Relaxed surfaces of Ca2Zr3O8 (C2/m)

Miller indices refer to the conventional cell with roughly a = 11.2 Å, b = 6.5 Å, c = 5.4 Å, beta = 111.3°. A slab's termination, or an adsorbate's site, needn't be the most stable one. Unless it was free, the lattice is the bulk crystal's, which may come from another functional.

A (31-1) slab (6 Ca, 24 O and 9 Zr atoms), relaxed in r2SCAN:
39
Lattice="7.0549 0 0 -0.4106 8.4648 0 0 0 23.6072" pbc="T T F"
O 4.815 0.245 7.523
O 1.75 0.913 7.701
Zr 3.508 1.711 8.021
O 5.093 3.21 8.004
O 2.439 3.531 8.447
Ca 0.247 2.46 8.624
Zr 4.005 4.688 8.831
Ca 0.972 7.48 8.818
O 5.797 6.068 8.993
O 3.049 6.524 9.201
Zr 4.655 7.885 9.274
O 6.828 0.449 9.78
O 3.811 1.001 9.873
O 0.216 3.698 10.644
O 4.327 4.405 10.765
Zr 6.229 5.4 11.024
O 0.704 6.798 11.115
O 5.014 7.176 11.43
Zr 0 0 11.804
Ca 3.783 2.311 11.801
Ca 2.861 6.154 11.806
O 1.631 1.289 12.177
O 5.94 1.667 12.492
Zr 0.415 3.065 12.583
O 2.317 4.06 12.842
O 6.428 4.767 12.963
O 2.834 7.464 13.734
O -0.184 8.016 13.827
Zr 1.99 0.58 14.333
O 3.595 1.941 14.406
O 0.847 2.397 14.614
Ca 5.673 0.985 14.789
Zr 2.639 3.776 14.776
Ca 6.398 6.005 14.983
O 4.205 4.934 15.161
O 1.551 5.255 15.604
Zr 3.137 6.754 15.587
O 4.895 7.552 15.907
O 1.829 8.22 16.084

A (31-1) slab with F added as an adsorbate (6 Ca, 1 F, 24 O and 9 Zr atoms, net moment 1 μB), relaxed in r2SCAN with the first 24 atoms held:
40
Lattice="7.0549 0 0 -0.4106 8.4648 0 0 0 23.6072" pbc="T T F"
O 4.815 0.245 6.273
O 1.75 0.913 6.451
Zr 3.508 1.711 6.771
O 5.093 3.21 6.754
O 2.439 3.531 7.197
Ca 0.247 2.46 7.374
Zr 4.005 4.688 7.581
Ca 0.972 7.48 7.568
O 5.797 6.068 7.743
O 3.049 6.524 7.951
Zr 4.655 7.885 8.024
O 6.828 0.449 8.53
O 3.811 1.001 8.623
O 0.216 3.698 9.394
O 4.327 4.405 9.515
Zr 6.229 5.4 9.774
O 0.704 6.798 9.865
O 5.014 7.176 10.18
Zr 0 0 10.554
Ca 3.783 2.311 10.551
Ca 2.861 6.154 10.556
O 1.631 1.289 10.927
O 5.94 1.667 11.242
Zr 0.415 3.065 11.333
O 2.262 4.022 11.637
O 6.373 4.751 11.709
O 2.787 7.459 12.488
O -0.241 8.03 12.614
O 3.585 1.92 12.974
Zr 1.958 0.646 13.081
O 0.768 2.37 13.369
Ca 5.686 1.19 13.505
Ca 6.394 5.941 13.643
Zr 2.671 3.709 13.699
O 4.174 5.049 13.881
O 1.486 5.322 14.251
Zr 2.953 6.718 14.295
O 4.906 7.65 14.65
O 1.81 8.247 14.838
F 2.854 2.899 15.485

A (31-1) slab with F added as an adsorbate (6 Ca, 1 F, 24 O and 9 Zr atoms, net moment 1 μB), relaxed in r2SCAN with the first 24 atoms held:
40
Lattice="7.0549 0 0 -0.4106 8.4648 0 0 0 23.6072" pbc="T T F"
O 4.815 0.245 6.273
O 1.75 0.913 6.451
Zr 3.508 1.711 6.771
O 5.093 3.21 6.754
O 2.439 3.531 7.197
Ca 0.247 2.46 7.374
Zr 4.005 4.688 7.581
Ca 0.972 7.48 7.568
O 5.797 6.068 7.743
O 3.049 6.524 7.951
Zr 4.655 7.885 8.024
O 6.828 0.449 8.53
O 3.811 1.001 8.623
O 0.216 3.698 9.394
O 4.327 4.405 9.515
Zr 6.229 5.4 9.774
O 0.704 6.798 9.865
O 5.014 7.176 10.18
Zr 0 0 10.554
Ca 3.783 2.311 10.551
Ca 2.861 6.154 10.556
O 1.631 1.289 10.927
O 5.94 1.667 11.242
Zr 0.415 3.065 11.333
O 2.327 4.033 11.636
O 6.444 4.771 11.713
O 2.648 7.428 12.439
O -0.273 8.037 12.634
O 3.54 1.858 12.822
Zr 1.91 0.643 13.068
O 0.844 2.436 13.398
Zr 2.86 3.72 13.583
O 4.239 5.195 13.576
Ca 6.479 5.951 13.641
Ca 5.591 1.384 13.67
Zr 3.016 6.747 14.227
O 1.662 5.228 14.373
O 4.941 7.71 14.631
O 1.895 8.294 14.834
F 4.268 2.907 14.966

A (31-1) slab with F added as an adsorbate (6 Ca, 1 F, 24 O and 9 Zr atoms, net moment 1 μB), relaxed in r2SCAN with the first 24 atoms held:
40
Lattice="7.0549 0 0 -0.4106 8.4648 0 0 0 23.6072" pbc="T T F"
O 4.815 0.245 6.273
O 1.75 0.913 6.451
Zr 3.508 1.711 6.771
O 5.093 3.21 6.754
O 2.439 3.531 7.197
Ca 0.247 2.46 7.374
Zr 4.005 4.688 7.581
Ca 0.972 7.48 7.568
O 5.797 6.068 7.743
O 3.049 6.524 7.951
Zr 4.655 7.885 8.024
O 6.828 0.449 8.53
O 3.811 1.001 8.623
O 0.216 3.698 9.394
O 4.327 4.405 9.515
Zr 6.229 5.4 9.774
O 0.704 6.798 9.865
O 5.014 7.176 10.18
Zr 0 0 10.554
Ca 3.783 2.311 10.551
Ca 2.861 6.154 10.556
O 1.631 1.289 10.927
O 5.94 1.667 11.242
Zr 0.415 3.065 11.333
O 2.268 4.012 11.483
O 6.427 4.762 11.721
O 2.908 7.65 12.512
O -0.16 8.09 12.617
O 3.918 5.623 12.785
Zr 2.014 0.681 13.105
O 3.614 2.083 13.143
O 0.929 2.522 13.377
Zr 2.615 3.909 13.447
Ca 5.578 0.931 13.514
Ca 6.383 6.093 13.634
O 1.482 5.377 14.193
Zr 3.121 6.793 14.421
O 4.904 7.513 14.714
O 1.891 8.315 14.857
F 3.904 4.657 15.014

A (31-1) slab with F added as an adsorbate (6 Ca, 1 F, 24 O and 9 Zr atoms, net moment 1 μB), relaxed in r2SCAN with the first 24 atoms held:
40
Lattice="7.0549 0 0 -0.4106 8.4648 0 0 0 23.6072" pbc="T T F"
O 4.815 0.245 6.273
O 1.75 0.913 6.451
Zr 3.508 1.711 6.771
O 5.093 3.21 6.754
O 2.439 3.531 7.197
Ca 0.247 2.46 7.374
Zr 4.005 4.688 7.581
Ca 0.972 7.48 7.568
O 5.797 6.068 7.743
O 3.049 6.524 7.951
Zr 4.655 7.885 8.024
O 6.828 0.449 8.53
O 3.811 1.001 8.623
O 0.216 3.698 9.394
O 4.327 4.405 9.515
Zr 6.229 5.4 9.774
O 0.704 6.798 9.865
O 5.014 7.176 10.18
Zr 0 0 10.554
Ca 3.783 2.311 10.551
Ca 2.861 6.154 10.556
O 1.631 1.289 10.927
O 5.94 1.667 11.242
Zr 0.415 3.065 11.333
O 2.279 4.115 11.579
O 6.429 4.763 11.722
O 2.678 7.344 12.521
O -0.21 8.074 12.551
O 3.584 1.994 12.865
Zr 2.022 0.594 13.1
O 0.92 2.37 13.391
Ca 5.549 0.948 13.533
Zr 2.689 3.773 13.476
Ca 6.488 6.048 13.716
O 4.194 5.007 13.91
O 1.569 5.157 14.411
Zr 3.028 6.718 14.392
O 4.908 7.46 14.688
F 0.996 7.695 14.709
O 3.53 0.284 14.793

A (31-1) slab (6 Ca, 24 O and 9 Zr atoms), relaxed in HSE06+D4 with the first 24 atoms held:
39
Lattice="7.0549 0 0 -0.4106 8.4648 0 0 0 23.6072" pbc="T T F"
O 4.815 0.245 6.273
O 1.75 0.913 6.451
Zr 3.508 1.711 6.771
O 5.093 3.21 6.754
O 2.439 3.531 7.197
Ca 0.247 2.46 7.374
Zr 4.005 4.688 7.581
Ca 0.972 7.48 7.568
O 5.797 6.068 7.743
O 3.049 6.524 7.951
Zr 4.655 7.885 8.024
O 6.828 0.449 8.53
O 3.811 1.001 8.623
O 0.216 3.698 9.394
O 4.327 4.405 9.515
Zr 6.229 5.4 9.774
O 0.704 6.798 9.865
O 5.014 7.176 10.18
Zr 0 0 10.554
Ca 3.783 2.311 10.551
Ca 2.861 6.154 10.556
O 1.631 1.289 10.927
O 5.94 1.667 11.242
Zr 0.415 3.065 11.333
O 2.305 4.054 11.583
O 6.431 4.761 11.697
O 2.818 7.48 12.461
O -0.182 8.028 12.562
Zr 1.987 0.59 13.061
O 3.584 1.948 13.148
O 0.855 2.404 13.344
Ca 5.658 0.977 13.516
Zr 2.634 3.78 13.504
Ca 6.386 6.01 13.694
O 4.185 4.945 13.864
O 1.552 5.259 14.315
Zr 3.122 6.758 14.296
O 4.876 7.543 14.616
O 1.831 8.22 14.799

A (31-1) slab with F added as an adsorbate (6 Ca, 1 F, 24 O and 9 Zr atoms, net moment 1 μB), relaxed in HSE06+D4 with the first 24 atoms held:
40
Lattice="7.0549 0 0 -0.4106 8.4648 0 0 0 23.6072" pbc="T T F"
O 4.815 0.245 6.273
O 1.75 0.913 6.451
Zr 3.508 1.711 6.771
O 5.093 3.21 6.754
O 2.439 3.531 7.197
Ca 0.247 2.46 7.374
Zr 4.005 4.688 7.581
Ca 0.972 7.48 7.568
O 5.797 6.068 7.743
O 3.049 6.524 7.951
Zr 4.655 7.885 8.024
O 6.828 0.449 8.53
O 3.811 1.001 8.623
O 0.216 3.698 9.394
O 4.327 4.405 9.515
Zr 6.229 5.4 9.774
O 0.704 6.798 9.865
O 5.014 7.176 10.18
Zr 0 0 10.554
Ca 3.783 2.311 10.551
Ca 2.861 6.154 10.556
O 1.631 1.289 10.927
O 5.94 1.667 11.242
Zr 0.415 3.065 11.333
O 2.249 4.014 11.629
O 6.373 4.743 11.691
O 2.771 7.468 12.469
O -0.242 8.039 12.591
O 3.575 1.926 12.975
Zr 1.955 0.646 13.052
O 0.773 2.37 13.349
Ca 5.685 1.196 13.48
Ca 6.379 5.945 13.596
Zr 2.662 3.708 13.675
O 4.138 5.066 13.834
O 1.467 5.322 14.204
Zr 2.909 6.711 14.256
O 4.883 7.653 14.638
O 1.79 8.238 14.796
F 2.845 2.948 15.476

A (31-1) slab with F added as an adsorbate (6 Ca, 1 F, 24 O and 9 Zr atoms, net moment 1 μB), relaxed in HSE06+D4 with the first 24 atoms held:
40
Lattice="7.0549 0 0 -0.4106 8.4648 0 0 0 23.6072" pbc="T T F"
O 4.815 0.245 6.273
O 1.75 0.913 6.451
Zr 3.508 1.711 6.771
O 5.093 3.21 6.754
O 2.439 3.531 7.197
Ca 0.247 2.46 7.374
Zr 4.005 4.688 7.581
Ca 0.972 7.48 7.568
O 5.797 6.068 7.743
O 3.049 6.524 7.951
Zr 4.655 7.885 8.024
O 6.828 0.449 8.53
O 3.811 1.001 8.623
O 0.216 3.698 9.394
O 4.327 4.405 9.515
Zr 6.229 5.4 9.774
O 0.704 6.798 9.865
O 5.014 7.176 10.18
Zr 0 0 10.554
Ca 3.783 2.311 10.551
Ca 2.861 6.154 10.556
O 1.631 1.289 10.927
O 5.94 1.667 11.242
Zr 0.415 3.065 11.333
O 2.313 4.027 11.625
O 6.439 4.759 11.698
O 2.644 7.439 12.429
O -0.266 8.045 12.606
O 3.529 1.869 12.817
Zr 1.905 0.644 13.037
O 0.848 2.437 13.374
O 4.199 5.213 13.549
Ca 5.582 1.39 13.634
Zr 2.849 3.721 13.554
Ca 6.455 5.955 13.59
Zr 2.963 6.738 14.203
O 1.634 5.225 14.331
O 4.901 7.705 14.64
O 1.861 8.281 14.796
F 4.27 2.932 14.939
